Relaxed structures from a DFT study of these cases:
- the reaction Hf* + CH3COOH(g) → Hf(CH3COO)* + H* (on O) at a top Hf atom (originally bonded to 6 O) on bare monoclinic HfO2(-111)
- a top Hf atom (originally bonded to 6 O) carrying 1 CH3COO (the surface has 1 H on its O atoms) on bare monoclinic HfO2(-111)

They can include metastable forms and reference structures, such as a clean host or a free molecule. Learned potentials proposed many of the starting structures, and made any amorphous part.

A slab (C2H4Hf36O74), relaxed in r2SCAN+rVV10 with the first 36 atoms held:
116
Lattice="11.8704 0 0 -4.9449 11.0328 0 0 0 27.5" pbc="T T F"
O 7.925 3.174 6
O 2.319 6.852 6
O -3.286 10.529 6
O 10.59 0.415 6.448
O 4.985 4.093 6.448
O -0.62 7.771 6.448
O 4.385 0.5 6.553
O -1.22 4.177 6.553
O 5.045 7.855 6.553
O 8.164 0.628 6.949
Hf 9.442 2.306 6.904
O 2.559 4.306 6.949
Hf 3.837 5.984 6.904
O -3.046 7.983 6.949
Hf -1.768 9.662 6.904
O 1.771 1.988 7.136
O 8.036 5.665 7.136
O 2.431 9.343 7.136
Hf 3.791 2.556 7.16
Hf -1.815 6.234 7.16
Hf 4.451 9.911 7.16
Hf 6.25 0.095 7.445
Hf 0.579 0.316 7.425
Hf 0.645 3.773 7.445
Hf 6.844 3.994 7.425
Hf 6.91 7.45 7.445
Hf 1.239 7.671 7.425
O 5.826 2.099 7.943
O 0.221 5.776 7.943
O 6.486 9.454 7.943
O -0.571 2.208 8.154
O 5.695 5.886 8.154
O 0.089 9.564 8.154
O 8.513 3.061 8.492
O 2.908 6.738 8.492
O -2.697 10.416 8.492
O 3.74 2.902 9.121
O -1.869 6.56 9.129
O 4.394 10.262 9.132
O 6.643 0.176 9.5
O 1.026 3.858 9.501
O 7.299 7.539 9.494
O 0.229 0.274 9.734
O 6.487 3.94 9.734
O 0.891 7.623 9.729
Hf 5.504 2.02 10.039
Hf -0.119 5.7 10.03
Hf 6.139 9.388 10.024
O 4.221 0.423 10.177
O -1.389 4.106 10.241
O 4.87 7.79 10.169
Hf -0.297 2.254 10.314
Hf 5.984 5.921 10.271
Hf 0.38 9.597 10.273
Hf 8.522 3.517 10.513
Hf 2.938 7.228 10.498
Hf -2.663 10.882 10.468
O 9.646 1.674 10.578
O 4.05 5.352 10.599
O -1.567 9.026 10.565
Hf 2.775 3.768 10.717
Hf -2.841 7.436 10.732
Hf 8.361 0.099 10.769
O 1.775 1.831 11.036
O 8.032 5.507 11.04
O 2.427 9.197 11.054
O 7.231 1.925 11.286
O 1.619 5.605 11.271
O -3.987 9.289 11.27
O 4.459 2.829 11.612
O -1.074 6.584 11.631
O 5.18 10.244 11.636
O 6.034 6.497 12.254
O 0.399 10.069 12.284
O -0.222 2.677 12.351
O 3.222 7.249 12.617
O -2.372 10.943 12.591
O 8.867 3.569 12.667
O 2.427 3.677 12.815
O -3.172 7.376 12.807
O 8.009 0.011 12.857
Hf 1.498 1.714 13.21
O 6.415 3.839 13.31
Hf 7.658 5.471 13.307
Hf 2.001 5.677 13.321
Hf 2.09 9.144 13.348
Hf -3.586 9.358 13.323
Hf 7.641 2.027 13.458
Hf 4.472 3.239 13.566
Hf -1.13 6.927 13.592
Hf 5.157 10.569 13.596
O 0.283 0.118 13.7
O 0.892 7.464 13.653
O 5.69 1.505 13.836
O 0.088 5.128 13.839
Hf -1.281 3.532 13.926
Hf 5.079 7.16 13.858
O 6.398 8.819 13.867
Hf -0.499 10.846 13.872
O 9.658 1.496 14.057
O 3.865 5.279 14.207
O -1.727 8.972 14.215
O 3.262 1.671 14.312
O -2.343 5.43 14.261
O 3.945 9.031 14.323
O 0.477 2.637 14.836
O 6.567 6.226 14.76
O 1.006 9.974 14.779
O 7.811 2.869 15.439
H 0.382 2.187 15.678
O 9.917 3.359 15.999
C 8.718 3.117 16.297
C 8.301 3.15 17.733
H 7.59 3.969 17.859
H 7.776 2.228 17.98
H 9.154 3.297 18.388

A slab (C2H4Hf36O74), relaxed in r2SCAN+rVV10 with the first 36 atoms held:
116
Lattice="11.8704 0 0 -4.9449 11.0328 0 0 0 27.5" pbc="T T F"
O 7.925 3.174 6
O 2.319 6.852 6
O -3.286 10.529 6
O 10.59 0.415 6.448
O 4.985 4.093 6.448
O -0.62 7.771 6.448
O 4.385 0.5 6.553
O -1.22 4.177 6.553
O 5.045 7.855 6.553
O 8.164 0.628 6.949
Hf 9.442 2.306 6.904
O 2.559 4.306 6.949
Hf 3.837 5.984 6.904
O -3.046 7.983 6.949
Hf -1.768 9.662 6.904
O 1.771 1.988 7.136
O 8.036 5.665 7.136
O 2.431 9.343 7.136
Hf 3.791 2.556 7.16
Hf -1.815 6.234 7.16
Hf 4.451 9.911 7.16
Hf 6.25 0.095 7.445
Hf 0.579 0.316 7.425
Hf 0.645 3.773 7.445
Hf 6.844 3.994 7.425
Hf 6.91 7.45 7.445
Hf 1.239 7.671 7.425
O 5.826 2.099 7.943
O 0.221 5.776 7.943
O 6.486 9.454 7.943
O -0.571 2.208 8.154
O 5.695 5.886 8.154
O 0.089 9.564 8.154
O 8.513 3.061 8.492
O 2.908 6.738 8.492
O -2.697 10.416 8.492
O 3.741 2.903 9.123
O -1.874 6.554 9.13
O 4.39 10.25 9.133
O 6.642 0.175 9.498
O 1.027 3.865 9.5
O 7.297 7.526 9.499
O 0.227 0.269 9.741
O 6.496 3.946 9.731
O 0.885 7.617 9.726
Hf 5.506 2.02 10.037
Hf -0.123 5.694 10.034
Hf 6.142 9.388 10.024
O 4.223 0.43 10.194
O -1.39 4.101 10.232
O 4.874 7.784 10.198
Hf -0.282 2.25 10.316
Hf 5.97 5.917 10.271
Hf 0.378 9.596 10.269
Hf 8.537 3.487 10.501
Hf 2.926 7.221 10.486
Hf -2.669 10.903 10.493
O 9.647 1.662 10.57
O 4.039 5.357 10.581
O -1.569 9.026 10.554
Hf 2.766 3.756 10.729
Hf -2.829 7.453 10.723
Hf 8.356 0.092 10.77
O 1.781 1.846 11.032
O 2.42 9.19 11.048
O 8.04 5.488 11.058
O 7.23 1.927 11.281
O 1.613 5.605 11.285
O -3.988 9.28 11.267
O 4.498 2.882 11.609
O -1.081 6.581 11.634
O 5.171 10.229 11.635
O -0.251 2.683 12.323
O 6.034 6.415 12.293
O 0.379 10.042 12.279
O 3.239 7.238 12.605
O -2.373 10.913 12.605
O 8.823 3.574 12.68
O 2.452 3.693 12.833
O -3.19 7.353 12.8
O 8 0 12.852
Hf 7.771 5.393 13.2
Hf 1.408 1.771 13.338
Hf 1.992 5.672 13.338
Hf -3.59 9.343 13.322
Hf 2.052 9.166 13.352
Hf 7.651 2.009 13.484
O 6.435 3.866 13.535
Hf 4.473 3.205 13.567
Hf -1.131 6.924 13.601
O 0.898 7.472 13.631
Hf 5.157 10.552 13.592
O 0.254 0.066 13.666
O 5.674 1.478 13.718
Hf 4.988 7.176 13.793
O 0.097 5.162 13.881
O 6.385 8.741 13.854
Hf -0.539 10.854 13.851
O 9.654 1.471 14.032
Hf -1.167 3.456 14.035
O -1.738 8.942 14.218
O 3.282 1.674 14.317
O 3.884 5.332 14.253
O -2.351 5.437 14.278
O 3.931 9.006 14.309
O 0.437 2.61 14.801
O 0.983 9.992 14.775
O 6.579 6.227 14.876
H 6.321 5.473 15.417
O 7.709 2.541 15.559
O 9.754 3.32 16.001
C 8.64 2.878 16.363
C 8.344 2.76 17.827
H 7.91 1.782 18.034
H 7.592 3.506 18.095
H 9.24 2.922 18.418
